Relaxed crystal structures

Ir3Sb2Te6 (R-3), relaxed in r2SCAN:
{"group": "R-3", "cell": {"a": 9.297, "c": 11.052}, "sites": [["Ir", "9d", 0.5, 0, 0.5], ["Sb", "6c", 0, 0, 0.1262], ["Te", "18f", 0.0001, 0.2578, 0.3747]]}

Ir3Te6S2 (R-3), relaxed in r2SCAN:
{"group": "R-3", "cell": {"a": 8.683, "c": 11.44}, "sites": [["Ir", "9d", 0.5, 0, 0.5], ["S", "6c", 0, 0, 0.1369], ["Te", "18f", -0.0072, 0.2422, 0.374]]}

Ir3Se6Br2 (R-3), relaxed in r2SCAN:
{"group": "R-3", "cell": {"a": 8.738, "c": 10.398}, "sites": [["Ir", "9d", 0.5, 0, 0.5], ["Br", "6c", 0, 0, 0.1497], ["Se", "18f", 0.011, 0.2637, 0.3721]]}

Os3Te2Se6 (R-3), relaxed in r2SCAN:
{"group": "R-3", "cell": {"a": 9.002, "c": 10.299}, "sites": [["Os", "9d", 0.5, 0, 0.5], ["Te", "6c", 0, 0, 0.133], ["Se", "18f", 0.0126, 0.2778, 0.3673]]}

Os3S8 (R-3), relaxed in r2SCAN:
{"group": "R-3", "cell": {"a": 8.081, "c": 9.751}, "sites": [["Os", "9d", 0.5, 0, 0.5], ["S", "6c", 0, 0, 0.116], ["S", "18f", 0.023, 0.2744, 0.3649]]}

Os3Se8 (R-3), relaxed in r2SCAN:
{"group": "R-3", "cell": {"a": 8.598, "c": 10.244}, "sites": [["Os", "9d", 0.5, 0, 0.5], ["Se", "6c", 0, 0, 0.123], ["Se", "18f", 0.012, 0.266, 0.3706]]}
